Relaxed point defects in La2MgNiO6 (R-3)

Each is one defect in a periodic cell, named by the atoms that it adds and removes. Nearby atoms may have rearranged, and its site needn't be the most stable one. Unless it was free, the lattice is the bulk crystal's, which may come from another functional.

One O vacancy (La16Mg8Ni8O47, charge +2), loosely relaxed in r2SCAN:
79
Lattice="-5.4746 3.1607 8.7827 -5.4746 -3.1607 -8.7827 0 -6.3215 8.7827" pbc="T T T"
La -5.401 -3.302 -5.482
O -6.799 -2.596 -3.455
O -5.16 -4.685 -3.251
O -4.216 -2.176 -3.197
Ni -5.465 -3.151 -2.219
La -5.483 -6.299 -1.164
O -6.71 -4.143 -1.205
O -4.092 -3.697 -1.065
La -8.242 -1.59 -1.055
O -5.778 -1.647 -1.144
La -2.698 -1.617 -1.103
Mg -5.471 -9.469 -0.003
Mg -8.209 -4.758 0.023
O -4.382 -5.344 1.057
O -7.931 -3.098 1.139
La -5.482 -3.087 1.078
O -9.625 -1.047 1.097
O -4.163 -1.037 1.113
O -1.537 -0.659 1.097
O -7.009 -0.611 1.129
O -2.505 -3.118 1.154
O -5.33 -7.895 1.301
O -6.999 -5.875 1.271
Ni -5.435 -6.268 2.166
Ni -8.201 -1.57 2.186
Ni -2.729 -1.576 2.186
O -9.437 -2.493 3.246
O -8.46 -0.045 3.237
O -2.928 0.019 3.193
O -4.109 -6.836 3.302
O -5.775 -4.869 3.296
La -8.267 -4.652 3.302
La -2.702 -4.7 3.335
O -3.926 -2.528 3.272
O -6.782 -2.105 3.273
O -1.307 -2.133 3.266
La -5.473 -0.009 3.301
Mg -5.477 -3.166 4.389
Mg -2.836 1.55 4.469
O -7.847 -6.281 5.474
O -2.471 -6.218 5.482
O -9.654 -4.249 5.51
O -4.175 -4.186 5.543
O -7.041 -3.746 5.507
O -1.567 -3.72 5.524
La -8.168 -1.565 5.481
La -2.76 -1.58 5.496
O -5.218 -1.509 5.52
O -6.907 0.538 5.525
La -5.392 -6.295 5.598
O -4.304 0.964 5.552
Ni -8.193 -4.75 6.572
Ni -2.723 -4.728 6.581
Ni -5.481 -0.008 6.599
O -3.896 -5.749 7.64
O -1.265 -5.258 7.63
O -8.492 -3.235 7.636
O -9.36 -5.728 7.666
O -6.747 -5.238 7.651
O -2.989 -3.245 7.681
La -5.461 -3.121 7.695
O -6.681 -0.976 7.656
O -4.042 -0.542 7.663
O -5.73 1.504 7.663
Mg -5.481 -6.317 8.779
Mg -8.204 -1.598 8.784
La -2.794 -4.827 9.782
La -5.485 0.008 9.844
La -8.201 -4.795 9.863
O -5.218 -4.668 9.899
O -4.344 -2.153 9.888
O -6.964 -2.661 9.961
Ni -5.464 -3.165 10.981
O -3.944 -3.666 12.018
O -6.606 -4.168 12.068
O -5.728 -1.661 12.062
Mg -8.2 -4.729 13.162
Mg -5.47 -0.015 13.181
La -5.501 -3.177 14.276

One O vacancy (La16Mg8Ni8O47, charge +1, atomic moments summing to 0.9 μB), loosely relaxed in r2SCAN:
79
Lattice="-5.4746 3.1607 8.7827 -5.4746 -3.1607 -8.7827 0 -6.3215 8.7827" pbc="T T T"
La -5.404 -3.28 -5.491
O -6.815 -2.6 -3.45
O -5.166 -4.685 -3.254
O -4.232 -2.177 -3.213
Ni -5.462 -3.149 -2.225
O -6.7 -4.141 -1.194
O -5.774 -1.644 -1.15
La -5.459 -6.278 -1.097
O -4.069 -3.676 -1.104
La -8.22 -1.579 -1.055
La -2.72 -1.609 -1.097
Mg -5.473 -9.474 0
Mg -8.21 -4.757 0.025
Mg -5.484 -0.002 0.001
O -4.291 -5.334 1.046
La -5.436 -3.181 1.085
O -7.906 -3.094 1.133
O -2.485 -3.105 1.146
O -9.628 -1.069 1.089
O -4.179 -1.065 1.114
O -1.555 -0.652 1.089
O -7.029 -0.578 1.132
O -7.019 -5.881 1.248
O -5.337 -7.942 1.315
Ni -5.476 -6.307 2.211
Ni -8.199 -1.572 2.185
Ni -2.732 -1.575 2.184
O -9.427 -2.513 3.241
O -8.471 -0.053 3.242
O -2.947 0.021 3.188
O -4.111 -6.864 3.343
O -5.797 -4.857 3.323
La -8.242 -4.656 3.297
La -2.749 -4.741 3.293
O -3.918 -2.541 3.272
O -6.778 -2.09 3.279
O -1.3 -2.111 3.266
La -5.475 -0.006 3.286
Mg -5.478 -3.167 4.391
Mg -2.839 1.551 4.467
O -7.84 -6.273 5.456
O -2.454 -6.229 5.503
O -9.649 -4.243 5.509
O -4.169 -4.194 5.535
O -7.039 -3.721 5.53
O -1.565 -3.723 5.524
La -8.191 -1.574 5.485
La -2.739 -1.586 5.486
O -5.198 -1.507 5.522
O -6.912 0.523 5.519
La -5.391 -6.293 5.579
O -4.313 0.982 5.551
Ni -8.189 -4.744 6.571
Ni -2.72 -4.725 6.583
Ni -5.478 -0.002 6.597
O -3.895 -5.744 7.644
O -6.746 -5.243 7.649
O -1.262 -5.239 7.641
O -8.485 -3.249 7.643
O -9.363 -5.736 7.658
O -3.004 -3.231 7.663
La -5.472 -3.136 7.699
O -6.671 -0.982 7.653
O -4.036 -0.521 7.669
O -5.749 1.51 7.657
Mg -8.206 -1.59 8.779
La -2.784 -4.804 9.777
La -8.252 -4.744 9.873
O -5.202 -4.671 9.901
O -6.946 -2.662 9.95
O -4.352 -2.143 9.883
La -5.494 0.002 9.859
Ni -5.463 -3.162 10.977
O -3.942 -3.656 12.022
O -6.61 -4.169 12.064
O -5.751 -1.661 12.058
Mg -8.202 -4.732 13.168
Mg -5.474 -0.015 13.179
La -5.494 -3.157 14.269

One La vacancy (La15Mg8Ni8O48, charge -3), relaxed in r2SCAN:
79
Lattice="-5.4746 3.1607 8.7827 -5.4746 -3.1607 -8.7827 0 -6.3215 8.7827" pbc="T T T"
Mg -5.47 -3.16 -8.682
Mg -5.468 -6.25 -4.421
Mg -8.148 -1.622 -4.423
Mg -2.799 -1.614 -4.423
O -5.234 -4.753 -3.128
O -6.96 -2.57 -3.137
O -4.211 -2.168 -3.131
Ni -5.472 -3.162 -2.163
La -5.483 -6.316 -1.094
O -6.656 -4.144 -1.102
O -4.035 -3.689 -1.09
La -8.2 -1.573 -1.099
O -5.736 -1.65 -1.097
La -2.729 -1.589 -1.093
O -5.219 -7.726 1.015
O -9.549 -1.085 1.02
O -1.628 -0.662 1.034
O -6.927 -5.776 1.109
O -4.291 -5.288 1.138
La -5.474 -3.161 1.092
O -7.912 -3.115 1.128
O -2.473 -3.114 1.109
O -4.207 -1.072 1.124
O -7.001 -0.596 1.116
Ni -5.48 -6.292 2.182
Ni -8.179 -1.589 2.182
Ni -2.756 -1.604 2.183
O -6.725 -7.161 3.24
O -4.01 -6.778 3.249
O -9.341 -2.617 3.244
O -3.95 -2.591 3.237
O -8.3 -0.081 3.249
La -8.185 -4.773 3.304
O -5.745 -4.778 3.254
La -2.714 -4.701 3.301
O -1.395 -2.255 3.254
O -6.738 -2.126 3.253
O -3.072 -0.089 3.252
La -5.514 -0.001 3.301
Mg -5.471 -3.162 4.423
La -5.475 -6.457 5.39
La -8.32 -1.518 5.39
La -2.622 -1.521 5.392
O -2.445 -6.273 5.509
O -7.933 -6.232 5.51
O -4.212 -4.294 5.514
O -9.674 -4.225 5.506
O -1.574 -3.76 5.521
O -7.075 -3.679 5.527
O -5.116 -1.51 5.52
O -6.895 0.511 5.51
O -4.284 1.012 5.518
Ni -2.747 -4.763 6.587
Ni -8.219 -4.719 6.587
Ni -5.447 -0.003 6.587
O -9.399 -5.734 7.638
O -1.286 -5.278 7.65
O -5.735 1.521 7.648
O -3.893 -5.769 7.653
O -6.77 -5.233 7.662
O -8.523 -3.23 7.662
La -5.47 -3.157 7.698
O -3.03 -3.248 7.659
O -6.625 -1.003 7.651
O -4.012 -0.49 7.667
Mg -5.461 -6.299 8.771
Mg -8.196 -1.602 8.773
Mg -2.76 -1.585 8.773
La -8.3 -4.8 9.941
La -2.646 -4.801 9.944
O -5.134 -4.668 9.911
O -6.941 -2.699 9.91
O -4.332 -2.118 9.917
La -5.468 0.1 9.939
Ni -5.471 -3.162 10.977
O -6.64 -4.158 12.049
O -4.028 -3.676 12.057
O -5.751 -1.654 12.056
La -5.472 -3.166 14.271

One La vacancy (La15Mg8Ni8O48, charge -2, atomic moments summing to 0.9 μB), loosely relaxed in r2SCAN:
79
Lattice="-5.4746 3.1607 8.7827 -5.4746 -3.1607 -8.7827 0 -6.3215 8.7827" pbc="T T T"
Mg -5.469 -3.158 -8.684
Mg -5.469 -6.257 -4.419
Mg -8.153 -1.618 -4.423
Mg -2.789 -1.609 -4.42
O -5.234 -4.748 -3.132
O -6.952 -2.569 -3.145
O -4.213 -2.18 -3.14
Ni -5.473 -3.164 -2.173
La -5.486 -6.324 -1.093
O -6.663 -4.132 -1.104
O -4.039 -3.692 -1.089
La -8.214 -1.567 -1.096
O -5.727 -1.645 -1.104
La -2.718 -1.582 -1.091
O -5.212 -7.725 1.014
O -9.551 -1.087 1.019
O -1.634 -0.655 1.028
O -6.92 -5.775 1.111
O -4.289 -5.289 1.147
La -5.475 -3.167 1.106
O -7.916 -3.111 1.132
O -2.468 -3.111 1.11
O -4.208 -1.074 1.13
O -7.004 -0.596 1.124
Ni -5.469 -6.297 2.184
Ni -8.189 -1.596 2.183
Ni -2.757 -1.595 2.177
O -6.723 -7.163 3.229
O -9.354 -2.606 3.244
O -3.942 -2.589 3.24
O -1.395 -2.244 3.244
O -8.306 -0.083 3.238
O -4.015 -6.788 3.257
La -8.189 -4.759 3.309
O -5.745 -4.788 3.264
La -2.727 -4.715 3.306
O -6.747 -2.126 3.26
O -3.061 -0.093 3.257
La -5.495 -0.007 3.308
Mg -5.469 -3.163 4.419
La -5.469 -6.422 5.41
La -8.297 -1.542 5.415
La -2.653 -1.533 5.417
O -2.449 -6.27 5.507
O -7.929 -6.232 5.507
O -4.208 -4.281 5.519
O -9.666 -4.218 5.502
O -1.575 -3.754 5.519
O -7.065 -3.687 5.532
O -5.128 -1.511 5.521
O -6.896 0.507 5.507
O -4.28 1.004 5.518
Ni -2.746 -4.761 6.587
Ni -8.218 -4.721 6.586
Ni -5.448 -0.003 6.587
O -3.898 -5.765 7.648
O -9.401 -5.732 7.633
O -1.285 -5.28 7.645
O -6.632 -1.001 7.647
O -5.733 1.52 7.648
O -6.773 -5.237 7.666
O -8.517 -3.229 7.66
La -5.468 -3.156 7.699
O -3.023 -3.25 7.665
O -4.017 -0.499 7.668
Mg -5.461 -6.297 8.774
Mg -8.195 -1.602 8.775
Mg -2.76 -1.586 8.777
La -8.299 -4.786 9.909
La -2.658 -4.799 9.919
O -5.139 -4.666 9.908
O -6.937 -2.693 9.909
O -4.327 -2.123 9.922
La -5.455 0.09 9.911
Ni -5.471 -3.164 10.976
O -6.644 -4.168 12.041
O -4.026 -3.682 12.053
O -5.758 -1.656 12.057
La -5.469 -3.164 14.278

One Mg vacancy (La16Mg7Ni8O48, charge -2), loosely relaxed in r2SCAN:
79
Lattice="-5.4746 3.1607 8.7827 -5.4746 -3.1607 -8.7827 0 -6.3215 8.7827" pbc="T T T"
La -5.47 -3.159 -5.596
O -5.165 -4.669 -3.267
O -6.931 -2.675 -3.27
O -4.318 -2.14 -3.259
Ni -5.474 -3.161 -2.191
La -5.487 -6.435 -1.059
O -6.607 -4.22 -1.125
O -3.995 -3.606 -1.114
O -5.836 -1.655 -1.119
La -8.315 -1.502 -1.055
La -2.627 -1.52 -1.049
Mg -2.737 -4.743 0.001
Mg -5.473 -0.002 0.001
O -5.275 -7.789 1.147
O -6.956 -5.811 1.144
O -4.323 -5.325 1.123
La -5.473 -3.167 1.07
O -7.917 -3.075 1.116
O -2.434 -3.121 1.145
O -4.177 -1.091 1.117
O -9.583 -1.021 1.148
O -1.558 -0.675 1.155
O -7.022 -0.553 1.153
Ni -5.498 -6.306 2.207
Ni -8.187 -1.569 2.206
Ni -2.738 -1.61 2.204
O -9.384 -2.574 3.244
O -6.648 -7.323 3.276
O -4.031 -6.836 3.252
O -5.798 -4.794 3.276
La -8.229 -4.735 3.294
La -2.724 -4.747 3.294
O -3.906 -2.626 3.266
O -6.73 -2.067 3.28
O -1.287 -2.095 3.282
O -8.496 -0.07 3.283
O -3.013 -0.076 3.253
La -5.467 0.022 3.292
Mg -10.947 -3.162 4.392
Mg -5.473 -3.161 4.391
Mg -8.211 1.579 4.391
Mg -2.738 1.579 4.392
La -5.479 -6.345 5.492
O -2.451 -6.254 5.5
O -7.932 -6.248 5.53
O -4.221 -4.256 5.507
O -9.659 -4.23 5.502
O -1.565 -3.752 5.535
O -7.04 -3.697 5.515
La -8.229 -1.576 5.488
La -2.72 -1.586 5.489
O -5.153 -1.528 5.505
O -6.919 0.513 5.533
O -4.302 0.999 5.508
Ni -2.762 -4.755 6.577
Ni -8.206 -4.714 6.578
Ni -5.451 -0.017 6.578
O -3.924 -5.771 7.631
O -9.386 -5.646 7.629
O -1.361 -5.301 7.63
O -8.511 -3.204 7.639
O -3.993 -0.513 7.637
O -5.678 1.467 7.636
O -6.77 -5.234 7.668
La -5.468 -3.152 7.716
O -3.028 -3.25 7.667
O -6.629 -1.001 7.657
Mg -2.737 -1.581 8.782
La -8.323 -4.805 9.839
La -2.639 -4.827 9.832
La -5.46 0.115 9.836
O -5.115 -4.667 9.901
O -6.955 -2.718 9.902
O -4.342 -2.102 9.909
Ni -5.472 -3.162 10.975
O -6.628 -4.181 12.046
O -4.011 -3.646 12.048
O -5.782 -1.655 12.052
La -5.471 -3.17 14.38

One Ni vacancy (La16Mg8Ni7O48, charge -4), loosely relaxed in r2SCAN:
79
Lattice="-5.4746 3.1607 8.7827 -5.4746 -3.1607 -8.7827 0 -6.3215 8.7827" pbc="T T T"
La -5.481 -3.168 -5.163
O -5.195 -4.844 -3.349
O -7.078 -2.566 -3.345
O -4.158 -2.071 -3.346
La -5.506 -6.151 -1.175
La -2.863 -1.692 -1.188
La -8.044 -1.629 -1.182
O -6.791 -4.251 -1.044
O -3.87 -3.755 -1.046
O -5.754 -1.478 -1.042
La -5.469 -3.154 0.769
O -4.127 -1.115 1.046
O -5.273 -7.802 1.068
O -4.376 -5.314 1.072
O -7.888 -3.036 1.072
O -9.577 -1.007 1.057
O -1.516 -0.664 1.115
O -7.019 -5.805 1.269
O -2.408 -3.17 1.257
O -6.974 -0.515 1.273
Ni -5.474 -6.322 2.195
Ni -8.211 -1.581 2.196
Ni -2.736 -1.58 2.195
O -3.929 -6.837 3.124
O -9.448 -2.648 3.118
O -3.066 0.009 3.134
O -6.572 -7.328 3.32
O -5.673 -4.841 3.323
La -8.105 -4.679 3.327
La -2.839 -4.667 3.322
O -3.958 -2.495 3.276
O -6.844 -2.156 3.334
O -1.347 -2.048 3.346
O -8.534 -0.126 3.319
La -5.477 -0.12 3.334
Mg -5.476 -3.16 4.417
O -7.882 -6.239 5.521
O -2.413 -6.204 5.46
O -9.64 -4.284 5.465
O -4.215 -4.262 5.548
O -1.594 -3.711 5.537
O -5.135 -1.519 5.547
O -6.937 0.467 5.526
O -4.367 1.017 5.469
La -5.443 -6.49 5.567
O -7.059 -3.69 5.56
La -8.376 -1.531 5.574
La -2.609 -1.468 5.582
Ni -8.211 -4.743 6.588
Ni -2.736 -4.741 6.587
Ni -5.473 -0.001 6.588
O -9.364 -5.795 7.615
O -3.879 -5.771 7.637
O -1.257 -5.221 7.626
O -4.009 -0.466 7.649
O -5.811 1.518 7.628
O -6.782 -5.2 7.712
O -3.06 -3.279 7.716
O -8.541 -3.246 7.654
La -5.474 -3.16 7.682
O -6.579 -1.019 7.706
Mg -5.457 -6.251 8.841
Mg -8.157 -1.625 8.842
Mg -2.8 -1.605 8.846
La -8.316 -4.805 9.848
La -2.635 -4.81 9.85
La -5.471 0.117 9.84
O -5.057 -4.634 9.901
O -6.961 -2.782 9.908
O -4.402 -2.062 9.91
Ni -5.475 -3.162 10.979
O -6.545 -4.262 12.047
O -3.987 -3.541 12.049
O -5.891 -1.688 12.055
Mg -8.148 -4.717 13.111
Mg -2.79 -4.697 13.114
Mg -5.49 -0.072 13.116
La -5.475 -3.162 14.273
Mg -5.472 -3.162 17.542

One Ni vacancy (La16Mg8Ni7O48, charge -3, atomic moments summing to 0.9 μB), relaxed in r2SCAN:
79
Lattice="-5.4746 3.1607 8.7827 -5.4746 -3.1607 -8.7827 0 -6.3215 8.7827" pbc="T T T"
La -5.488 -3.172 -5.19
O -5.229 -4.83 -3.323
O -7.041 -2.547 -3.338
O -4.149 -2.114 -3.332
La -2.853 -1.685 -1.177
La -8.059 -1.624 -1.171
La -5.51 -6.171 -1.148
O -6.798 -4.208 -1.059
O -3.907 -3.774 -1.053
O -5.718 -1.492 -1.07
La -5.46 -3.151 0.799
O -9.576 -1.037 1.043
O -5.234 -7.801 1.072
O -4.34 -5.306 1.112
O -7.899 -3.08 1.119
O -4.134 -1.08 1.065
O -1.51 -0.64 1.144
O -6.976 -5.807 1.208
O -2.429 -3.134 1.201
O -6.975 -0.569 1.217
Ni -5.474 -6.322 2.196
Ni -8.211 -1.581 2.196
Ni -2.737 -1.581 2.196
O -3.972 -6.837 3.184
O -9.447 -2.592 3.174
O -3.964 -2.522 3.248
O -3.044 -0.027 3.191
O -6.607 -7.337 3.28
O -5.714 -4.843 3.32
La -8.133 -4.682 3.317
La -2.821 -4.679 3.315
O -6.846 -2.124 3.348
O -1.34 -2.081 3.327
O -8.524 -0.081 3.273
La -5.471 -0.101 3.329
Mg -5.478 -3.16 4.408
La -5.438 -6.471 5.539
O -7.876 -6.246 5.532
O -2.408 -6.204 5.464
O -9.633 -4.284 5.458
O -4.203 -4.261 5.526
O -5.129 -1.513 5.536
O -6.937 0.468 5.526
O -4.359 1.019 5.482
O -7.056 -3.692 5.557
O -1.583 -3.707 5.559
La -8.363 -1.537 5.563
La -2.619 -1.476 5.569
Ni -8.211 -4.741 6.587
Ni -2.737 -4.741 6.587
Ni -5.474 0 6.587
O -9.367 -5.791 7.617
O -3.89 -5.775 7.616
O -1.27 -5.222 7.648
O -8.546 -3.237 7.642
O -4.011 -0.469 7.648
O -5.818 1.513 7.639
O -6.79 -5.199 7.716
O -3.065 -3.279 7.71
La -5.472 -3.161 7.677
O -6.588 -1.02 7.693
Mg -5.45 -6.241 8.821
Mg -8.155 -1.631 8.828
Mg -2.81 -1.611 8.833
La -5.476 0.1 9.845
La -8.289 -4.8 9.857
La -2.652 -4.804 9.86
O -5.075 -4.636 9.902
O -6.958 -2.761 9.916
O -4.391 -2.071 9.919
Ni -5.474 -3.161 10.979
O -6.557 -4.252 12.039
O -3.989 -3.561 12.042
O -5.872 -1.686 12.055
Mg -8.138 -4.711 13.124
Mg -2.793 -4.691 13.129
Mg -5.498 -0.081 13.136
La -5.475 -3.161 14.281
Mg -5.47 -3.162 17.549

One interstitial La atom (La17Mg8Ni8O48, charge +3), loosely relaxed in r2SCAN:
81
Lattice="-5.4746 3.1607 8.7827 -5.4746 -3.1607 -8.7827 0 -6.3215 8.7827" pbc="T T T"
La -5.43 -3.242 -5.486
Mg -8.154 -1.623 -4.402
O -4.366 -2.204 -3.463
O -5.366 -4.664 -3.253
O -6.98 -2.616 -3.117
Ni -5.446 -3.13 -2.266
O -3.767 -3.697 -1.449
O -5.581 -1.5 -1.295
La -2.371 -1.354 -1.349
La -5.456 -6.312 -1.104
La -8.195 -1.59 -1.111
O -6.488 -4.006 -0.885
La -4.495 -2.647 0.356
O -2.349 -2.908 0.868
O -5.186 -7.68 0.972
O -4.378 -5.111 1.133
O -8.411 -3.082 1.071
O -6.923 -0.822 1.115
O -9.612 -0.86 1.214
O -4.013 -0.605 1.206
O -1.43 -0.503 1.233
O -7.06 -5.801 1.287
La -6.401 -3.711 1.816
Ni -5.459 -6.363 2.212
Ni -8.273 -1.559 2.22
Ni -2.663 -1.516 2.183
O -4.049 -2.61 2.999
O -3.939 -6.87 3.1
O -6.561 -7.45 3.234
O -1.344 -2.295 3.177
La -2.708 -4.725 3.292
O -9.498 -2.449 3.311
O -8.324 -0.067 3.254
La -5.438 -0.007 3.301
O -6.911 -2.194 3.398
O -2.899 -0.209 3.433
O -5.782 -4.991 3.531
La -8.552 -4.865 3.549
Mg -0.044 -3.146 4.419
Mg -5.445 -3.159 4.494
O -2.509 -6.216 5.419
La -8.193 -1.577 5.445
O -5.213 -1.429 5.38
La -5.457 -6.33 5.492
O -8.016 -6.223 5.455
O -1.533 -3.761 5.524
La -2.717 -1.604 5.464
O -4.284 1.019 5.479
O -9.663 -4.135 5.589
O -4.122 -4.11 5.557
O -7.018 -3.715 5.617
O -6.884 0.64 5.575
Ni -5.395 -0.016 6.548
Ni -8.208 -4.733 6.62
Ni -2.704 -4.732 6.558
O -1.249 -5.411 7.547
O -3.915 -0.625 7.457
O -9.366 -5.765 7.624
O -3.889 -5.698 7.606
O -6.786 -5.327 7.614
O -6.513 -1.056 7.626
O -2.859 -3.294 7.699
La -5.426 -3.196 7.67
O -5.531 1.468 7.723
O -8.467 -3.303 7.765
Mg -5.487 -6.216 8.75
Mg -8.072 -1.641 8.716
Mg -2.822 -1.643 8.711
Mg -10.874 -6.264 8.801
O -5.364 -4.59 9.81
La -8.161 -4.783 9.862
La -2.766 -4.76 9.865
O -4.357 -2.198 9.869
La -5.412 0.018 9.861
O -6.983 -2.53 10.072
Ni -5.497 -3.175 10.966
O -4.016 -3.848 11.943
O -6.607 -4.173 12.057
O -5.589 -1.724 12.156
Mg -8.203 -4.733 13.104
La -5.444 -3.178 14.259

One interstitial La atom (La17Mg8Ni8O48, charge +2, atomic moments summing to 1 μB), loosely relaxed in r2SCAN:
81
Lattice="-5.4746 3.1607 8.7827 -5.4746 -3.1607 -8.7827 0 -6.3215 8.7827" pbc="T T T"
La -5.399 -3.236 -5.453
Mg -8.165 -1.617 -4.409
O -4.251 -2.162 -3.502
O -5.394 -4.672 -3.24
O -7.02 -2.592 -3.145
Ni -5.455 -3.131 -2.271
O -3.742 -3.749 -1.409
La -2.408 -1.374 -1.383
O -5.572 -1.497 -1.305
La -5.481 -6.265 -1.084
La -8.162 -1.614 -1.114
O -6.571 -4.049 -0.762
La -4.51 -2.661 0.338
O -2.354 -2.906 0.874
O -5.198 -7.686 0.971
O -4.382 -5.123 1.113
O -8.44 -3.11 1.119
O -6.903 -0.87 1.101
O -9.594 -0.86 1.199
O -4.006 -0.614 1.187
O -7.094 -5.83 1.342
O -1.423 -0.506 1.261
La -6.395 -3.724 1.791
Ni -5.456 -6.368 2.213
Ni -8.267 -1.565 2.219
Ni -2.67 -1.517 2.18
O -4.055 -2.604 2.987
O -3.904 -6.853 3.055
O -1.359 -2.286 3.188
O -8.292 -0.053 3.228
O -6.526 -7.457 3.268
La -2.707 -4.701 3.285
O -9.508 -2.411 3.327
La -5.443 -0.023 3.295
O -6.919 -2.209 3.4
O -2.925 -0.202 3.419
O -5.755 -4.993 3.529
La -8.553 -4.842 3.565
Mg -0.051 -3.135 4.425
Mg -5.447 -3.158 4.49
O -8.014 -6.21 5.442
O -2.488 -6.197 5.407
La -8.203 -1.546 5.445
O -5.197 -1.429 5.382
La -5.435 -6.375 5.478
O -1.54 -3.749 5.526
La -2.7 -1.571 5.471
O -4.301 1.033 5.473
O -9.671 -4.126 5.599
O -4.125 -4.117 5.553
O -7.032 -3.694 5.619
O -6.88 0.631 5.562
Ni -5.398 -0.012 6.547
Ni -8.21 -4.734 6.619
Ni -2.702 -4.729 6.556
O -3.917 -0.608 7.469
O -9.357 -5.787 7.62
O -3.885 -5.7 7.6
O -1.253 -5.408 7.552
O -6.785 -5.326 7.608
O -6.502 -1.067 7.627
O -2.872 -3.297 7.699
La -5.427 -3.205 7.661
O -5.561 1.472 7.718
O -8.468 -3.317 7.78
Mg -5.485 -6.22 8.738
Mg -2.838 -1.655 8.73
Mg -8.071 -1.644 8.724
Mg -10.879 -6.27 8.801
La -8.169 -4.794 9.848
O -5.374 -4.602 9.818
O -4.388 -2.198 9.842
La -2.757 -4.779 9.859
La -5.433 0.032 9.861
O -6.99 -2.54 10.081
Ni -5.491 -3.172 10.965
O -3.994 -3.83 11.925
O -6.574 -4.167 12.071
O -5.579 -1.706 12.145
Mg -8.175 -4.709 13.072
La -5.432 -3.159 14.267

One interstitial Mg atom (La16Mg9Ni8O48, charge +2), loosely relaxed in r2SCAN:
81
Lattice="-5.4746 3.1607 8.7827 -5.4746 -3.1607 -8.7827 0 -6.3215 8.7827" pbc="T T T"
La -5.521 -3.124 -5.519
Mg -8.208 -1.583 -4.343
O -6.693 -2.516 -3.362
O -5.148 -4.658 -3.283
O -3.99 -2.152 -3.001
Ni -5.379 -3.116 -2.179
O -6.677 -4.07 -1.235
La -5.508 -6.314 -1.077
O -5.688 -1.595 -1.099
La -8.174 -1.537 -1.083
O -4.005 -3.646 -1.024
La -2.923 -0.929 -0.711
Mg -8.21 -4.667 -0.043
O -6.812 -5.69 1.034
O -9.64 -1.075 0.996
O -5.186 -7.815 1.115
La -5.44 -3.17 1.087
O -7.875 -3.055 1.068
O -2.446 -3.022 1.081
O -4.186 -5.362 1.229
O -4.21 -0.91 1.197
O -7.034 -0.56 1.217
O -1.539 -0.48 1.264
Ni -8.244 -1.589 2.146
Ni -5.467 -6.305 2.19
Ni -2.742 -1.552 2.234
O -9.46 -2.634 3.116
O -3.964 -2.583 3.139
O -6.786 -7.226 3.151
La -8.184 -4.812 3.244
O -8.604 -0.107 3.243
O -5.738 -4.804 3.256
La -2.763 -4.753 3.278
O -6.831 -2.17 3.276
O -1.353 -2.124 3.308
La -5.455 0.001 3.261
O -4.158 -6.911 3.368
O -3.011 -0.087 3.368
Mg -5.413 -3.145 4.377
La -8.281 -1.962 5.205
O -6.781 0.365 5.246
O -9.506 -4.193 5.317
O -4.013 -4.163 5.342
La -5.458 -6.308 5.445
O -7.887 -6.272 5.53
La -2.624 -1.563 5.471
O -4.992 -1.518 5.5
O -2.454 -6.241 5.581
O -6.875 -3.863 5.615
O -1.394 -3.804 5.651
O -4.204 1.039 5.692
Ni -5.437 -0.048 6.532
Ni -8.242 -4.774 6.567
Ni -2.746 -4.656 6.57
Mg -7.904 0.18 6.752
O -6.732 -1.156 7.408
O -9.586 -5.731 7.466
O -4.186 -5.446 7.542
O -8.587 -3.25 7.605
O -3.01 -3.106 7.575
O -6.155 1.424 7.561
La -5.464 -3.193 7.684
O -6.976 -5.305 7.791
O -4.152 -0.451 7.791
O -1.507 -5.229 7.859
Mg -0.03 -6.319 8.764
Mg -5.607 -6.248 8.822
Mg -8.204 -1.626 8.779
O -6.815 -2.59 9.794
La -8.239 -4.704 9.878
O -5.195 -4.644 9.926
La -5.498 -0.031 9.861
La -2.757 -4.536 9.983
O -4.176 -2.211 10.001
Ni -5.495 -3.151 10.971
O -6.768 -4.109 11.934
O -5.812 -1.649 12.021
O -4.133 -3.729 12.136
Mg -8.202 -4.754 13.135
Mg -5.5 -0.027 13.129
La -5.488 -3.149 14.213
